Relaxed surfaces of Fe6Ge2P (P-62m)

Miller indices refer to the conventional cell with roughly a = 6.3 Å, c = 3.2 Å. A slab's termination, or an adsorbate's site, needn't be the most stable one. Unless it was free, the lattice is the bulk crystal's, which may come from another functional.

A (11-21) slab (24 Fe, 8 Ge and 4 P atoms, net moment 57.5 μB), relaxed in r2SCAN with the first 18 atoms held:
36
Lattice="7.0636 0 0 -1.5179 6.8986 0 0 0 21.8811" pbc="T T F"
Fe 0.623 0.775 9.289
P 2.014 2.505 9.282
Fe 4.124 2.92 9.831
Fe 1.966 4.656 9.831
Fe 4.465 5.555 9.779
Fe 3.123 0.479 10.139
Fe -0.204 3.153 10.139
Ge 5.546 1.041 10.388
Ge -0.175 5.64 10.388
Fe 1.966 2.445 11.5
P 3.357 4.175 11.493
Fe 0.262 0.326 11.991
Fe 5.467 4.59 12.043
Fe 3.308 6.326 12.043
Fe 4.465 2.149 12.351
Fe 1.139 4.823 12.351
Ge 2.685 0.411 12.599
Ge -0.175 2.711 12.599
P 0.694 0.864 6.925
Fe 4.887 6.08 7.412
Fe 2.82 1.299 7.677
Fe 0.662 3.033 7.677
Ge 5.523 3.861 7.688
Ge 2.584 6.224 7.688
Fe 3.123 3.885 7.791
Fe 5.554 1.435 8
Fe 0.208 5.732 8
Fe 3.225 4.011 13.741
Fe 6.092 1.041 14.076
Fe 1.67 2.078 14.109
P 4.608 5.732 14.087
Fe -0.292 6.174 14.076
Fe 5.771 3.754 14.389
Fe 2.426 6.443 14.389
Ge 4.026 1.992 14.982
Ge 1.08 4.36 14.982

A (11-21) slab (24 Fe, 8 Ge and 4 P atoms, net moment 57.8 μB), relaxed in r2SCAN with the first 18 atoms held:
36
Lattice="7.0636 0 0 -1.5179 6.8986 0 0 0 21.8811" pbc="T T F"
Ge 4.026 1.992 5.649
Ge 1.08 4.36 5.649
Fe 5.771 3.754 6.242
Fe 2.426 6.443 6.242
Fe 1.67 2.078 6.522
P 4.608 5.732 6.544
Fe 6.092 1.041 6.555
Fe -0.292 6.174 6.555
Fe 3.225 4.011 6.89
Ge 2.685 0.411 8.032
Ge -0.175 2.711 8.032
Fe 4.465 2.149 8.28
Fe 1.139 4.823 8.28
Fe 0.262 0.326 8.64
Fe 5.467 4.59 8.588
Fe 3.308 6.326 8.588
Fe 1.966 2.445 9.131
P 3.357 4.175 9.138
Ge 5.563 1.034 10.227
Ge -0.186 5.655 10.227
Fe 3.191 0.474 10.608
Fe -0.222 3.218 10.608
Fe 4.203 2.968 10.847
Fe 1.995 4.743 10.847
Fe 4.472 5.563 10.949
Fe 0.631 0.786 11.342
P 2.026 2.52 11.32
Fe 5.562 1.442 12.632
Fe 0.213 5.742 12.632
Fe 3.13 3.894 12.863
Fe 2.841 1.329 12.956
Fe 0.687 3.06 12.956
Ge 5.536 3.875 13.025
Ge 2.595 6.24 13.025
Fe 4.903 6.099 13.293
P 0.715 0.889 13.702

A (11-21) slab with F added as an adsorbate (1 F, 24 Fe, 8 Ge and 4 P atoms, net moment 57.9 μB), relaxed in r2SCAN with the first 18 atoms held:
37
Lattice="7.0636 0 0 -1.5179 6.8986 0 0 0 21.8811" pbc="T T F"
P 0.694 0.864 5.675
Fe 4.887 6.08 6.162
Fe 2.82 1.299 6.427
Fe 0.662 3.033 6.427
Ge 5.523 3.861 6.438
Ge 2.584 6.224 6.438
Fe 3.123 3.885 6.541
Fe 5.554 1.435 6.75
Fe 0.208 5.732 6.75
Fe 0.623 0.775 8.039
P 2.014 2.505 8.032
Fe 4.465 5.555 8.529
Fe 4.124 2.92 8.581
Fe 1.966 4.656 8.581
Fe 3.123 0.479 8.889
Fe -0.204 3.153 8.889
Ge 5.546 1.041 9.138
Ge -0.175 5.64 9.138
Fe 1.981 2.464 10.264
P 3.378 4.203 10.269
Fe 0.251 0.312 10.754
Fe 5.473 4.654 10.901
Fe 3.372 6.345 10.903
Fe 4.496 2.126 11.135
Fe 1.109 4.847 11.136
Ge 2.685 0.44 11.326
Ge -0.146 2.715 11.328
Fe 3.232 4.018 12.489
Fe 6.109 1.057 12.926
Fe 1.73 2.148 12.865
P 4.594 5.711 12.893
Fe -0.277 6.192 12.926
Fe 5.86 3.804 13.158
Fe 2.457 6.541 13.158
Ge 4.078 2.075 13.777
Ge 1.152 4.425 13.777
F 0.758 0.94 14.178

A (11-21) slab with F added as an adsorbate (1 F, 24 Fe, 8 Ge and 4 P atoms, net moment 58.6 μB), relaxed in r2SCAN with the first 18 atoms held:
37
Lattice="7.0636 0 0 -1.5179 6.8986 0 0 0 21.8811" pbc="T T F"
Ge 4.026 1.992 5.649
Ge 1.08 4.36 5.649
Fe 5.771 3.754 6.242
Fe 2.426 6.443 6.242
Fe 1.67 2.078 6.522
P 4.608 5.732 6.544
Fe 6.092 1.041 6.555
Fe -0.292 6.174 6.555
Fe 3.225 4.011 6.89
Ge 2.685 0.411 8.032
Ge -0.175 2.711 8.032
Fe 4.465 2.149 8.28
Fe 1.139 4.823 8.28
Fe 0.262 0.326 8.64
Fe 5.467 4.59 8.588
Fe 3.308 6.326 8.588
Fe 1.966 2.445 9.131
P 3.357 4.175 9.138
Ge 5.566 1.053 10.221
Ge -0.168 5.663 10.221
Fe 3.187 0.509 10.62
Fe -0.188 3.222 10.62
Fe 4.216 2.978 10.859
Fe 2.003 4.758 10.859
Fe 4.484 5.578 10.877
Fe 0.649 0.807 11.348
P 2.049 2.549 11.326
Fe 5.593 1.453 12.623
Fe 0.218 5.774 12.623
Fe 3.243 4.034 12.834
Ge 5.622 3.88 12.961
Ge 2.581 6.325 12.961
Fe 2.805 1.347 13.054
Fe 0.713 3.029 13.054
Fe 4.875 6.065 13.192
P 0.642 0.798 13.735
F 2.458 3.057 14.353

A (11-21) slab (24 Fe, 8 Ge and 4 P atoms, net moment 57.7 μB), relaxed in r2SCAN with the first 18 atoms held:
36
Lattice="7.0636 0 0 -1.5179 6.8986 0 0 0 21.8811" pbc="T T F"
P 0.694 0.864 5.675
Fe 4.887 6.08 6.162
Fe 2.82 1.299 6.427
Fe 0.662 3.033 6.427
Ge 5.523 3.861 6.438
Ge 2.584 6.224 6.438
Fe 3.123 3.885 6.541
Fe 5.554 1.435 6.75
Fe 0.208 5.732 6.75
Fe 0.623 0.775 8.039
P 2.014 2.505 8.032
Fe 4.465 5.555 8.529
Fe 4.124 2.92 8.581
Fe 1.966 4.656 8.581
Fe 3.123 0.479 8.889
Fe -0.204 3.153 8.889
Ge 5.546 1.041 9.138
Ge -0.175 5.64 9.138
Fe 1.977 2.459 10.256
P 3.376 4.2 10.276
Fe 0.243 0.303 10.768
Fe 5.465 4.657 10.917
Fe 3.374 6.338 10.918
Fe 4.476 2.135 11.141
Fe 1.123 4.83 11.141
Ge 2.695 0.441 11.32
Ge -0.148 2.727 11.32
Fe 3.234 4.022 12.526
Fe 6.116 1.067 12.85
Fe 1.68 2.09 12.867
Fe -0.272 6.203 12.851
P 4.612 5.737 12.973
Fe 5.818 3.749 13.174
Fe 2.411 6.488 13.174
Ge 4.037 2.016 13.761
Ge 1.101 4.376 13.761
